Relaxed structures: Rh2ZnIn5

One point defect at a time was put into Rh2ZnIn5: In-on-Zn antisite; C interstitial. The perfect cell has 32 atoms. Its lattice was held, and the atoms relaxed.

A neutral In-on-Zn antisite in Rh2ZnIn5 (P42/m), 32-atom cell, relaxed in r2SCAN:
{"group": "C2/m", "cell": {"a": 13.806, "b": 14.406, "c": 9.763, "beta": 135.0}, "sites": [["In", "2a", 0, 0, 0], ["In", "2c", 0, 0, 0.5], ["In", "2d", 0, 0.5, 0.5], ["In", "4h", 0, 0.2519, 0.5], ["In", "8j", 0.0878, 0.1355, 0.3331], ["In", "8j", 0.0946, 0.3691, 0.332], ["In", "8j", 0.236, 0.3823, 0.1482], ["In", "8j", 0.2469, 0.1227, 0.1461], ["Rh", "4i", 0.0916, 0.5, 0.8444], ["Rh", "4i", 0.0968, 0, 0.8446], ["Rh", "8j", 0.2475, 0.2482, 0.3416], ["Zn", "2b", 0, 0.5, 0], ["Zn", "4g", 0, 0.2475, 0]]}

A neutral In-on-Zn antisite in Rh2ZnIn5 (P42/m), 32-atom cell, relaxed in PBEsol:
{"group": "C2/m", "cell": {"a": 13.73, "b": 14.286, "c": 9.709, "beta": 135.0}, "sites": [["In", "2a", 0, 0, 0], ["In", "2c", 0, 0, 0.5], ["In", "2d", 0, 0.5, 0.5], ["In", "4h", 0, 0.2522, 0.5], ["In", "8j", 0.0868, 0.1348, 0.3327], ["In", "8j", 0.0939, 0.3698, 0.3313], ["In", "8j", 0.2361, 0.3815, 0.1492], ["In", "8j", 0.2469, 0.1235, 0.1464], ["Rh", "4i", 0.0941, 0.5, 0.847], ["Rh", "4i", 0.0992, 0, 0.8468], ["Rh", "8j", 0.2477, 0.2479, 0.3442], ["Zn", "2b", 0, 0.5, 0], ["Zn", "4g", 0, 0.2472, 0]]}

A neutral C interstitial in Rh2ZnIn5 (P42/m), 32-atom cell, relaxed in r2SCAN:
33
Lattice="-6.9031 -6.9031 0 6.9031 -6.9031 0 0 -6.9031 7.2031" pbc="T T T"
In -3.47 -3.546 0.018
Zn 0 -0.017 0.014
Rh 0.989 -11.417 0.079
Rh -1.112 -9.276 0.11
In 4.367 -7.62 1.348
In -5.939 -9.191 1.609
In -1.067 -4.642 1.63
In -1.051 -11.504 1.829
In 0.993 -9.199 1.792
In 2.109 -5.862 1.864
In 2.175 -12.767 1.984
In -2.348 -7.947 1.992
C -2.275 -14.922 3.602
Rh 2.231 -14.898 3.602
Zn -0.279 -14.328 3.602
Rh -2.488 -12.823 3.602
Rh 4.488 -12.687 3.602
In -3.629 -10.414 3.602
In 3.767 -10.171 3.602
Rh 2.408 -7.911 3.602
Zn -0.041 -6.856 3.602
In 2.175 -12.767 5.219
In -2.348 -7.947 5.211
In -4.795 -12.765 5.339
In -1.051 -11.504 5.375
In 0.993 -9.199 5.411
In 0.964 -16.094 5.594
In 5.836 -11.545 5.573
In -2.536 -14.523 5.855
Rh 0.989 -11.417 7.124
Rh -1.112 -9.276 7.093
Zn 0 -13.824 7.189
In 3.433 -10.449 7.185

A neutral C interstitial in Rh2ZnIn5 (P42/m), 32-atom cell, relaxed in PBEsol:
33
Lattice="-6.8652 -6.8652 0 6.8652 -6.8652 0 0 -6.8652 7.1432" pbc="T T T"
Zn -6.855 -6.886 0.016
In -3.448 -3.534 0.014
Rh 0.972 -11.339 0.073
Rh -1.091 -9.242 0.092
In 4.323 -7.56 1.296
In -5.9 -9.141 1.616
In -1.069 -4.63 1.626
In -1.041 -11.44 1.823
In 0.996 -9.144 1.778
In 2.083 -5.811 1.864
In 2.166 -12.692 1.954
In -2.332 -7.914 1.961
C -2.285 -14.825 3.572
Rh 2.238 -14.802 3.572
Zn -0.28 -14.234 3.572
Rh -2.477 -12.767 3.572
Rh 4.447 -12.64 3.572
In -3.595 -10.35 3.572
In 3.744 -10.128 3.572
Rh 2.422 -7.864 3.572
Zn -0.048 -6.84 3.572
In 2.166 -12.692 5.19
In -2.332 -7.914 5.183
In -4.782 -12.676 5.28
In -1.041 -11.44 5.32
In 0.996 -9.144 5.365
In 0.965 -16.006 5.528
In 5.796 -11.495 5.518
In -2.542 -14.425 5.848
Zn 0.01 -13.751 7.127
Rh 0.972 -11.339 7.07
In 3.417 -10.399 7.129
Rh -1.091 -9.242 7.051
